Relaxed structures from a DFT study of Si(CH3)2(OCH(CH2N(CH3)2)(CH3)) adsorbed on Cu(111)

They can include metastable forms and reference structures, such as a clean host or a free molecule. Learned potentials proposed many of the starting structures, and made any amorphous part.

A slab (C7Cu100H18NOSi), relaxed in rev-vdW-DF2 with the first 50 atoms held:
128
Lattice="12.7551 0 0 -6.3776 11.0463 0 0 0 25" pbc="T T F"
Cu 1.275 0.736 6
Cu 3.826 0.736 6
Cu 6.378 0.736 6
Cu 8.929 0.736 6
Cu 11.48 0.736 6
Cu 0 2.946 6
Cu 2.551 2.946 6
Cu 5.102 2.946 6
Cu 7.653 2.946 6
Cu 10.204 2.946 6
Cu -1.276 5.155 6
Cu 1.275 5.155 6
Cu 3.826 5.155 6
Cu 6.378 5.155 6
Cu 8.929 5.155 6
Cu -2.551 7.364 6
Cu 0 7.364 6
Cu 2.551 7.364 6
Cu 5.102 7.364 6
Cu 7.653 7.364 6
Cu -3.827 9.573 6
Cu -1.276 9.573 6
Cu 1.275 9.573 6
Cu 3.826 9.573 6
Cu 6.378 9.573 6
Cu 0 0 8.083
Cu 2.551 0 8.083
Cu 5.102 0 8.083
Cu 7.653 0 8.083
Cu 10.204 0 8.083
Cu -1.276 2.209 8.083
Cu 1.276 2.209 8.083
Cu 3.826 2.209 8.083
Cu 6.378 2.209 8.083
Cu 8.929 2.209 8.083
Cu -2.551 4.418 8.083
Cu 0 4.418 8.083
Cu 2.551 4.418 8.083
Cu 5.102 4.418 8.083
Cu 7.653 4.418 8.083
Cu -3.827 6.628 8.083
Cu -1.276 6.628 8.083
Cu 1.275 6.628 8.083
Cu 3.826 6.628 8.083
Cu 6.378 6.628 8.083
Cu -5.102 8.837 8.083
Cu -2.551 8.837 8.083
Cu 0 8.837 8.083
Cu 2.551 8.837 8.083
Cu 5.102 8.837 8.083
Cu 2.545 1.48 10.136
Cu -1.279 3.686 10.135
Cu 1.276 3.683 10.139
Cu 3.824 3.687 10.147
Cu 6.37 3.686 10.144
Cu 8.925 3.683 10.14
Cu -2.555 5.893 10.149
Cu 0.001 5.894 10.146
Cu 2.547 5.892 10.146
Cu 3.822 8.105 10.141
Cu 6.369 8.1 10.146
Cu -5.106 10.307 10.141
Cu -0.012 10.31 10.12
Cu -0.029 1.464 10.183
Cu 5.106 1.471 10.152
Cu 7.663 1.468 10.169
Cu 10.208 1.453 10.224
Cu 5.096 5.894 10.151
Cu 7.647 5.892 10.151
Cu -3.832 8.098 10.151
Cu -1.277 8.102 10.154
Cu 1.27 8.113 10.153
Cu -2.554 10.311 10.153
Cu 2.54 10.323 10.167
Cu 5.098 10.337 10.189
Cu 1.293 0.731 12.172
Cu 3.811 0.744 12.202
Cu 6.352 0.718 12.209
Cu 5.096 2.946 12.21
Cu 0.001 2.978 12.175
Cu 2.547 2.954 12.204
Cu 7.635 2.978 12.188
Cu 10.204 2.995 12.185
Cu -1.281 5.168 12.215
Cu 1.273 5.162 12.214
Cu 3.819 5.157 12.218
Cu 6.363 5.163 12.219
Cu 8.917 5.17 12.216
Cu -2.564 7.365 12.218
Cu -0.015 7.353 12.211
Cu 2.541 7.362 12.201
Cu 5.091 7.364 12.216
Cu 7.643 7.364 12.218
Cu -3.835 9.571 12.217
Cu -1.301 9.564 12.215
Cu 1.22 9.578 12.221
Cu 3.813 9.55 12.183
Cu 6.383 9.558 12.197
Cu 8.935 0.772 12.292
Cu 11.495 0.733 12.447
O 8.664 0.557 14.427
Si 1.032 10.415 14.396
H 0.951 0.695 14.657
H 0.282 2.352 14.702
H 10.57 2.628 14.655
N 11.591 0.8 14.77
H 5.531 0.993 14.948
H 5.909 9.873 14.974
C 0.172 1.333 15.102
H 8.219 3.12 15.058
H 2.487 8.451 15.079
H 4.141 10.045 15.073
H -1.298 10.344 15.217
C 5.898 0.028 15.328
C 10.598 1.751 15.33
C 5.094 10.502 15.36
H 0.78 8.218 15.497
C 1.595 8.959 15.471
C 9.176 1.251 15.578
C 8.3 2.45 15.93
H 0.316 1.363 16.202
H 7.29 2.138 16.22
H 10.961 2.112 16.315
H 6.124 0.124 16.405
H 9.186 0.534 16.421
H 1.786 9.287 16.509
H 5.17 10.541 16.466
H 8.739 3.018 16.764

A slab (C7Cu100H18NOSi), relaxed in rev-vdW-DF2 with the first 50 atoms held:
128
Lattice="12.7551 0 0 -6.3776 11.0463 0 0 0 25" pbc="T T F"
Cu 1.275 0.736 6
Cu 3.826 0.736 6
Cu 6.378 0.736 6
Cu 8.929 0.736 6
Cu 11.48 0.736 6
Cu 0 2.946 6
Cu 2.551 2.946 6
Cu 5.102 2.946 6
Cu 7.653 2.946 6
Cu 10.204 2.946 6
Cu -1.276 5.155 6
Cu 1.275 5.155 6
Cu 3.826 5.155 6
Cu 6.378 5.155 6
Cu 8.929 5.155 6
Cu -2.551 7.364 6
Cu 0 7.364 6
Cu 2.551 7.364 6
Cu 5.102 7.364 6
Cu 7.653 7.364 6
Cu -3.827 9.573 6
Cu -1.276 9.573 6
Cu 1.275 9.573 6
Cu 3.826 9.573 6
Cu 6.378 9.573 6
Cu 0 0 8.083
Cu 2.551 0 8.083
Cu 5.102 0 8.083
Cu 7.653 0 8.083
Cu 10.204 0 8.083
Cu -1.276 2.209 8.083
Cu 1.276 2.209 8.083
Cu 3.826 2.209 8.083
Cu 6.378 2.209 8.083
Cu 8.929 2.209 8.083
Cu -2.551 4.418 8.083
Cu 0 4.418 8.083
Cu 2.551 4.418 8.083
Cu 5.102 4.418 8.083
Cu 7.653 4.418 8.083
Cu -3.827 6.628 8.083
Cu -1.276 6.628 8.083
Cu 1.275 6.628 8.083
Cu 3.826 6.628 8.083
Cu 6.378 6.628 8.083
Cu -5.102 8.837 8.083
Cu -2.551 8.837 8.083
Cu 0 8.837 8.083
Cu 2.551 8.837 8.083
Cu 5.102 8.837 8.083
Cu 2.548 1.47 10.145
Cu 5.101 1.473 10.14
Cu 7.645 1.475 10.142
Cu 10.199 1.476 10.15
Cu 1.271 3.685 10.148
Cu 3.821 3.685 10.139
Cu 8.927 3.684 10.143
Cu -2.557 5.896 10.147
Cu 2.547 5.895 10.139
Cu -3.828 8.103 10.136
Cu -1.277 8.106 10.149
Cu 1.268 8.105 10.147
Cu 3.824 8.106 10.148
Cu 6.372 8.11 10.142
Cu -2.556 10.313 10.147
Cu -0.004 10.312 10.147
Cu 5.098 10.313 10.141
Cu -0.004 1.473 10.151
Cu -1.279 3.688 10.152
Cu 6.372 3.71 10.19
Cu -0.006 5.896 10.151
Cu 5.125 5.89 10.204
Cu 7.628 5.877 10.186
Cu -5.124 10.302 10.167
Cu 2.559 10.307 10.163
Cu 7.661 7.383 12.15
Cu 1.274 0.748 12.199
Cu 3.817 0.736 12.214
Cu 6.369 0.738 12.207
Cu 8.918 0.743 12.21
Cu 11.466 0.756 12.204
Cu 2.538 2.948 12.21
Cu 5.076 2.932 12.178
Cu 7.661 2.94 12.185
Cu -0.008 2.956 12.212
Cu 10.201 2.952 12.219
Cu -1.281 5.162 12.22
Cu 1.26 5.161 12.213
Cu 3.796 5.155 12.183
Cu 8.939 5.151 12.201
Cu -2.549 7.371 12.206
Cu -0.008 7.371 12.218
Cu 2.533 7.368 12.194
Cu 5.085 7.387 12.209
Cu -3.834 9.584 12.203
Cu -1.284 9.579 12.217
Cu 1.267 9.579 12.209
Cu 3.833 9.586 12.247
Cu 6.328 9.581 12.292
Cu 6.368 5.165 12.487
H 7.634 7.393 14.052
Si 5.553 9.473 14.568
H 5.778 2.994 14.682
H 4.163 4.661 14.72
H 7.52 3.367 14.83
N 6.236 5.062 14.784
H 1.1 0.026 15.028
H 4.582 6.389 14.95
H 3.177 8.677 14.968
H 3.291 10.451 15.048
H 12.271 0.829 15.095
C 7.335 7.371 15.139
C 6.512 3.658 15.163
C 4.85 5.364 15.216
O 6.11 8.049 15.289
C 3.81 9.514 15.296
H 8.208 5.453 15.354
C -6.319 10.952 15.358
C 7.215 5.901 15.522
H -4.136 9.063 15.561
H -3.348 7.487 15.779
C -4.292 8.036 15.918
H 6.44 3.531 16.262
H 4.757 5.241 16.313
H 3.921 9.454 16.394
H 6.417 10.834 16.456
H 6.992 5.829 16.608
H -4.533 8.071 16.992

A slab (C7Cu100H18NOSi), relaxed in rev-vdW-DF2 with the first 50 atoms held:
128
Lattice="12.7551 0 0 -6.3776 11.0463 0 0 0 25" pbc="T T F"
Cu 1.275 0.736 6
Cu 3.826 0.736 6
Cu 6.378 0.736 6
Cu 8.929 0.736 6
Cu 11.48 0.736 6
Cu 0 2.946 6
Cu 2.551 2.946 6
Cu 5.102 2.946 6
Cu 7.653 2.946 6
Cu 10.204 2.946 6
Cu -1.276 5.155 6
Cu 1.275 5.155 6
Cu 3.826 5.155 6
Cu 6.378 5.155 6
Cu 8.929 5.155 6
Cu -2.551 7.364 6
Cu 0 7.364 6
Cu 2.551 7.364 6
Cu 5.102 7.364 6
Cu 7.653 7.364 6
Cu -3.827 9.573 6
Cu -1.276 9.573 6
Cu 1.275 9.573 6
Cu 3.826 9.573 6
Cu 6.378 9.573 6
Cu 0 0 8.083
Cu 2.551 0 8.083
Cu 5.102 0 8.083
Cu 7.653 0 8.083
Cu 10.204 0 8.083
Cu -1.276 2.209 8.083
Cu 1.276 2.209 8.083
Cu 3.826 2.209 8.083
Cu 6.378 2.209 8.083
Cu 8.929 2.209 8.083
Cu -2.551 4.418 8.083
Cu 0 4.418 8.083
Cu 2.551 4.418 8.083
Cu 5.102 4.418 8.083
Cu 7.653 4.418 8.083
Cu -3.827 6.628 8.083
Cu -1.276 6.628 8.083
Cu 1.275 6.628 8.083
Cu 3.826 6.628 8.083
Cu 6.378 6.628 8.083
Cu -5.102 8.837 8.083
Cu -2.551 8.837 8.083
Cu 0 8.837 8.083
Cu 2.551 8.837 8.083
Cu 5.102 8.837 8.083
Cu 2.548 1.477 10.145
Cu 10.199 1.476 10.14
Cu -1.277 3.685 10.146
Cu 1.267 3.688 10.15
Cu 3.819 3.686 10.136
Cu 6.377 3.69 10.141
Cu 8.923 3.686 10.147
Cu -0.005 5.892 10.146
Cu 2.546 5.895 10.148
Cu 7.65 5.896 10.138
Cu -3.831 8.102 10.148
Cu -1.275 8.101 10.139
Cu 1.27 8.101 10.142
Cu 3.82 8.1 10.148
Cu 6.372 8.102 10.15
Cu -2.557 10.311 10.141
Cu 2.548 10.313 10.14
Cu -0.004 1.477 10.153
Cu 5.119 1.457 10.185
Cu 7.624 1.472 10.205
Cu -2.567 5.887 10.164
Cu 5.117 5.883 10.166
Cu -5.108 10.315 10.151
Cu -0.003 10.337 10.189
Cu 5.097 10.314 10.15
Cu 5.076 2.96 12.146
Cu 1.263 0.743 12.219
Cu 3.797 0.73 12.196
Cu 8.94 0.737 12.188
Cu 11.476 0.743 12.217
Cu 10.203 2.949 12.197
Cu -0.011 2.953 12.222
Cu 2.53 2.951 12.201
Cu 7.656 2.97 12.213
Cu -1.286 5.159 12.208
Cu 1.266 5.161 12.218
Cu 3.818 5.167 12.202
Cu -2.558 7.369 12.207
Cu -0.01 7.365 12.204
Cu 2.543 7.364 12.22
Cu 5.087 7.374 12.2
Cu 7.646 7.386 12.2
Cu -3.84 9.579 12.217
Cu -1.303 9.564 12.181
Cu 1.284 9.561 12.18
Cu 3.822 9.576 12.214
Cu 6.367 9.584 12.213
Cu 6.41 5.164 12.288
Cu 8.899 5.166 12.25
Cu 6.369 0.743 12.484
H 5.128 2.998 14.037
Si 7.256 5.027 14.554
H 0.501 9.603 14.692
H 8.532 0.174 14.751
N 6.471 0.635 14.783
H -1.233 10.02 14.81
H 8.161 1.916 14.952
H 9.605 4.172 14.982
H -3.209 5.951 15.026
H 5.364 6.665 15.02
C 5.425 2.97 15.125
H 6.962 7.438 15.072
C 7.859 0.902 15.228
C -0.224 10.285 15.159
H 4.503 1.075 15.334
O 6.667 3.615 15.274
C 8.997 5.034 15.29
C 6.405 6.525 15.343
C 5.505 1.499 15.51
H 4.184 4.695 15.542
H 3.355 3.14 15.762
C 4.312 3.665 15.901
H 7.934 0.793 16.329
H -0.174 10.158 16.259
H 8.877 5.003 16.388
H 6.43 6.41 16.442
H 5.718 1.424 16.598
H 4.554 3.695 16.975

A slab (C7Cu100H18NOSi), relaxed in rev-vdW-DF2 with the first 50 atoms held:
128
Lattice="12.7551 0 0 -6.3776 11.0463 0 0 0 25" pbc="T T F"
Cu 1.275 0.736 6
Cu 3.826 0.736 6
Cu 6.378 0.736 6
Cu 8.929 0.736 6
Cu 11.48 0.736 6
Cu 0 2.946 6
Cu 2.551 2.946 6
Cu 5.102 2.946 6
Cu 7.653 2.946 6
Cu 10.204 2.946 6
Cu -1.276 5.155 6
Cu 1.275 5.155 6
Cu 3.826 5.155 6
Cu 6.378 5.155 6
Cu 8.929 5.155 6
Cu -2.551 7.364 6
Cu 0 7.364 6
Cu 2.551 7.364 6
Cu 5.102 7.364 6
Cu 7.653 7.364 6
Cu -3.827 9.573 6
Cu -1.276 9.573 6
Cu 1.275 9.573 6
Cu 3.826 9.573 6
Cu 6.378 9.573 6
Cu 0 0 8.083
Cu 2.551 0 8.083
Cu 5.102 0 8.083
Cu 7.653 0 8.083
Cu 10.204 0 8.083
Cu -1.276 2.209 8.083
Cu 1.276 2.209 8.083
Cu 3.826 2.209 8.083
Cu 6.378 2.209 8.083
Cu 8.929 2.209 8.083
Cu -2.551 4.418 8.083
Cu 0 4.418 8.083
Cu 2.551 4.418 8.083
Cu 5.102 4.418 8.083
Cu 7.653 4.418 8.083
Cu -3.827 6.628 8.083
Cu -1.276 6.628 8.083
Cu 1.275 6.628 8.083
Cu 3.826 6.628 8.083
Cu 6.378 6.628 8.083
Cu -5.102 8.837 8.083
Cu -2.551 8.837 8.083
Cu 0 8.837 8.083
Cu 2.551 8.837 8.083
Cu 5.102 8.837 8.083
Cu 7.643 1.478 10.148
Cu 10.199 1.478 10.138
Cu -1.28 3.684 10.143
Cu 1.274 3.688 10.145
Cu 6.37 3.683 10.136
Cu -2.553 5.893 10.149
Cu 5.097 5.888 10.15
Cu -3.831 8.102 10.14
Cu 3.819 8.102 10.147
Cu 6.376 8.101 10.137
Cu -2.552 10.316 10.144
Cu 2.545 10.31 10.148
Cu 5.095 10.31 10.14
Cu 0.018 1.465 10.191
Cu 2.527 1.467 10.197
Cu 5.093 1.488 10.152
Cu 3.833 3.676 10.152
Cu 8.919 3.686 10.152
Cu -0.004 5.895 10.153
Cu 2.548 5.891 10.152
Cu 7.646 5.888 10.152
Cu -1.279 8.101 10.151
Cu 1.269 8.102 10.153
Cu -5.106 10.339 10.189
Cu -0.006 10.315 10.152
Cu 3.827 0.733 12.191
Cu 6.37 0.736 12.207
Cu 8.916 0.739 12.204
Cu 11.446 0.733 12.175
Cu -0.013 2.973 12.193
Cu 2.543 2.976 12.196
Cu 7.646 2.955 12.208
Cu 10.193 2.953 12.203
Cu -1.287 5.163 12.219
Cu 1.265 5.167 12.222
Cu 3.812 5.166 12.21
Cu 6.372 5.159 12.21
Cu 8.925 5.162 12.213
Cu -2.558 7.365 12.216
Cu -0.009 7.369 12.22
Cu 2.54 7.37 12.217
Cu 5.089 7.37 12.202
Cu 7.643 7.366 12.2
Cu -3.823 9.559 12.183
Cu -1.279 9.572 12.215
Cu 1.265 9.578 12.218
Cu 3.81 9.573 12.215
Cu 6.35 9.559 12.179
Cu 5.121 2.969 12.28
Cu 1.261 0.741 12.47
H 3.717 0.911 14.234
Si 5.551 3.227 14.597
H 11.765 0.462 14.651
N 1.117 0.672 14.762
H -0.409 2.144 14.835
H 6.865 9.707 14.783
H -4.128 9.921 14.853
H 7.141 1.288 15.001
H 1.855 2.603 15.044
H 7.99 2.846 14.968
H 4.676 5.537 15.046
H 6.457 5.536 14.953
C -0.244 1.103 15.147
C -5.085 10.324 15.21
C 3.563 1.343 15.264
C 7.068 2.342 15.305
O 4.175 2.617 15.342
C 5.581 4.971 15.309
C 2.059 1.597 15.442
H 5.264 0.272 16.065
H -0.381 1.026 16.244
C 4.197 0.406 16.286
H -5.13 10.255 16.316
H -2.649 10.46 16.288
H 7.025 2.397 16.407
H 5.639 4.891 16.409
H 1.826 1.612 16.528
H 4.102 0.841 17.293
